Relaxed crystal structures

ScMg3Rh4 (R-3m), relaxed in r2SCAN:
{"group": "R-3m", "cell": {"a": 4.411, "c": 21.561}, "sites": [["Sc", "3a", 0, 0, 0], ["Mg", "3b", 0, 0, 0.5], ["Mg", "6c", 0, 0, 0.248], ["Rh", "6c", 0, 0, 0.1248], ["Rh", "6c", 0, 0, 0.3753]]}

Li3ScIn4 (R-3m), relaxed in r2SCAN:
{"group": "R-3m", "cell": {"a": 4.824, "c": 24.031}, "sites": [["Li", "3a", 0, 0, 0], ["Li", "6c", 0, 0, 0.2494], ["Sc", "3b", 0, 0, 0.5], ["In", "6c", 0, 0, 0.121], ["In", "6c", 0, 0, 0.3728]]}

Tm3Rh4Cd (R-3m), relaxed in r2SCAN:
{"group": "R-3m", "cell": {"a": 4.679, "c": 22.833}, "sites": [["Tm", "3a", 0, 0, 0], ["Tm", "6c", 0, 0, 0.2441], ["Rh", "6c", 0, 0, 0.1222], ["Rh", "6c", 0, 0, 0.3745], ["Cd", "3b", 0, 0, 0.5]]}

Mg3Rh4Cd (R-3m), relaxed in r2SCAN:
{"group": "R-3m", "cell": {"a": 4.408, "c": 21.631}, "sites": [["Mg", "3a", 0, 0, 0], ["Mg", "6c", 0, 0, 0.2502], ["Rh", "6c", 0, 0, 0.123], ["Rh", "6c", 0, 0, 0.3737], ["Cd", "3b", 0, 0, 0.5]]}

Sc3Rh4Hg (R-3m), relaxed in r2SCAN:
{"group": "R-3m", "cell": {"a": 4.532, "c": 22.169}, "sites": [["Sc", "3a", 0, 0, 0], ["Sc", "6c", 0, 0, 0.245], ["Rh", "6c", 0, 0, 0.1191], ["Rh", "6c", 0, 0, 0.3723], ["Hg", "3b", 0, 0, 0.5]]}

Y3Rh4Hg (R-3m), relaxed in r2SCAN:
{"group": "R-3m", "cell": {"a": 4.748, "c": 23.249}, "sites": [["Y", "3a", 0, 0, 0], ["Y", "6c", 0, 0, 0.2423], ["Rh", "6c", 0, 0, 0.1206], ["Rh", "6c", 0, 0, 0.3748], ["Hg", "3b", 0, 0, 0.5]]}

Tm3MgRh4 (R-3m), relaxed in r2SCAN:
{"group": "R-3m", "cell": {"a": 4.66, "c": 22.769}, "sites": [["Tm", "3a", 0, 0, 0], ["Tm", "6c", 0, 0, 0.245], ["Mg", "3b", 0, 0, 0.5], ["Rh", "6c", 0, 0, 0.1245], ["Rh", "6c", 0, 0, 0.3757]]}

Y3Rh4Hg (R-3m), relaxed in PBEsol:
{"group": "R-3m", "cell": {"a": 4.705, "c": 22.978}, "sites": [["Y", "3a", 0, 0, 0], ["Y", "6c", 0, 0, 0.2426], ["Rh", "6c", 0, 0, 0.1207], ["Rh", "6c", 0, 0, 0.3747], ["Hg", "3b", 0, 0, 0.5]]}

Tm3MgIr4 (R-3m), relaxed in r2SCAN:
{"group": "R-3m", "cell": {"a": 4.662, "c": 22.827}, "sites": [["Tm", "3a", 0, 0, 0], ["Tm", "6c", 0, 0, 0.2462], ["Mg", "3b", 0, 0, 0.5], ["Ir", "6c", 0, 0, 0.1252], ["Ir", "6c", 0, 0, 0.3759]]}
